Relaxed structures: Fm-3m Al(110) on Pm-3m NbRh3(110)

2 cells of Al(110) on 1 of NbRh3(110), with [001] along [001]; the film is strained by −3.0% and −3.0% in the plane and +3.3% along its normal. The learned potential PET-MAD placed the film on the substrate, for up to three pairs of terminations. DFT then relaxed up to 6 Å on each side of the interface, with the rest of the substrate held and the rest of the film rigid, and the same atoms of each slab alone.

The interface (Al18Nb5Rh15), relaxed in r2SCAN+rVV10:
38
Lattice="3.8597 0 0 0 5.4584 0 0 0 38.4" pbc="T T F"
Nb 0 2.726 6.837
Rh 3.858 5.45 6.755
Rh 1.93 1.375 7.934
Rh 1.928 4.073 7.934
Nb 3.859 0 9.363
Rh 3.859 2.725 9.353
Rh 1.93 1.361 10.727
Rh 1.93 4.092 10.728
Rh 0 0 12.093
Nb 0 2.729 12.093
Rh 1.93 1.365 13.457
Rh 1.93 4.094 13.457
Nb 0 0.001 14.822
Rh 0 2.73 14.82
Rh 1.93 1.365 16.211
Rh 1.93 4.096 16.211
Nb 0 2.731 17.415
Rh 0 0.002 17.514
Rh 1.93 1.364 19.053
Rh 1.93 4.1 19.053
Al 0 0.003 20.011
Al 0 2.733 20.152
Al 1.93 1.355 21.581
Al 1.93 4.113 21.581
Al 0 0.004 22.972
Al 0.001 2.734 22.972
Al 1.93 1.371 24.459
Al 1.93 4.097 24.459
Al 0 0.005 25.916
Al 0 2.734 25.916
Al 1.929 1.366 27.385
Al 1.929 4.095 27.385
Al 0.002 2.726 28.814
Al 0.002 5.456 28.814
Al 1.932 1.357 30.295
Al 1.932 4.086 30.295
Al 0.003 2.719 31.699
Al 0.003 5.448 31.699

The strained slab of Fm-3m Al(110) alone (Al18), relaxed in r2SCAN+rVV10:
18
Lattice="3.8597 0 0 0 5.4584 0 0 0 25.6" pbc="T T F"
Al 0.002 0.012 7.149
Al 0.002 2.742 7.149
Al 1.932 1.377 8.479
Al 1.932 4.106 8.479
Al 0.003 0.013 9.935
Al 0.003 2.742 9.935
Al 1.932 1.378 11.35
Al 1.932 4.107 11.35
Al 0.002 0.014 12.798
Al 0.002 2.744 12.798
Al 1.931 1.376 14.267
Al 1.931 4.105 14.267
Al 0.004 0.007 15.696
Al 0.004 2.736 15.696
Al 1.934 1.367 17.177
Al 1.934 4.096 17.177
Al 0.005 -0.001 18.581
Al 0.005 2.729 18.581

The interface (Al18Nb5Rh15), relaxed in r2SCAN+rVV10:
38
Lattice="3.8597 0 0 0 5.4584 0 0 0 38.4" pbc="T T F"
Rh 1.931 1.336 6.716
Rh 1.933 4.115 6.717
Nb 0 0.002 7.901
Rh 0.001 2.73 8.007
Rh 1.93 1.363 9.331
Rh 1.929 4.095 9.332
Rh 0.001 0 10.693
Nb 0 2.732 10.659
Rh 1.93 1.365 12.03
Rh 1.93 4.094 12.03
Nb 0 0 13.395
Rh 0 2.729 13.395
Rh 1.93 1.365 14.762
Rh 1.93 4.094 14.763
Rh 0 0.001 16.119
Nb 0 2.73 16.119
Rh 1.929 1.379 17.515
Rh 1.93 4.082 17.515
Nb 0 0.002 18.727
Rh 3.859 2.731 19.094
Al 1.929 1.399 20.146
Al 1.929 4.064 20.146
Al 3.859 0.003 21.614
Al 3.859 2.732 21.635
Al 1.929 1.367 23.045
Al 1.929 4.098 23.045
Al 3.859 0.003 24.537
Al 3.859 2.732 24.524
Al 1.929 1.368 25.993
Al 1.929 4.097 25.993
Al 3.857 0 27.462
Al 3.857 2.729 27.462
Al 1.93 1.36 28.891
Al 1.93 4.089 28.891
Al 0.001 2.72 30.372
Al 0.001 5.449 30.372
Al 1.931 1.353 31.775
Al 1.931 4.082 31.775

The interface (Al18Nb5Rh15), relaxed in r2SCAN+rVV10:
38
Lattice="3.8597 0 0 0 5.4584 0 0 0 40.32" pbc="T T F"
Rh 1.936 4.482 7.139
Nb 0 0.073 8.368
Rh 0 2.753 8.379
Rh 1.929 1.392 9.687
Rh 1.931 4.101 9.699
Rh 0 0.003 11.049
Nb 3.859 2.731 11.018
Rh 1.93 1.357 12.414
Rh 1.93 4.09 12.407
Nb 0 0 13.758
Rh 0 2.729 13.758
Rh 1.93 1.372 15.125
Rh 1.93 4.102 15.128
Rh 0 0.024 16.49
Nb 0 2.746 16.486
Rh 1.93 1.403 17.863
Rh 1.93 4.109 17.868
Nb 0.001 0.022 19.099
Rh 0.001 2.719 19.333
Al 1.931 1.643 20.544
Rh 1.931 4.419 20.584
Al 0.001 3.569 21.742
Al 1.931 5.273 22.898
Al 1.931 2.43 23.246
Al 0.002 3.764 24.529
Al 0.002 0.979 24.569
Al 1.932 2.341 26.047
Al 1.932 5.062 26.022
Al 0.002 0.922 27.501
Al 0.002 3.651 27.501
Al 1.93 2.283 28.97
Al 1.93 5.012 28.97
Al 0.004 0.914 30.399
Al 0.004 3.643 30.399
Al 1.934 2.274 31.88
Al 1.934 5.003 31.88
Al 0.004 0.907 33.284
Al 0.004 3.636 33.284
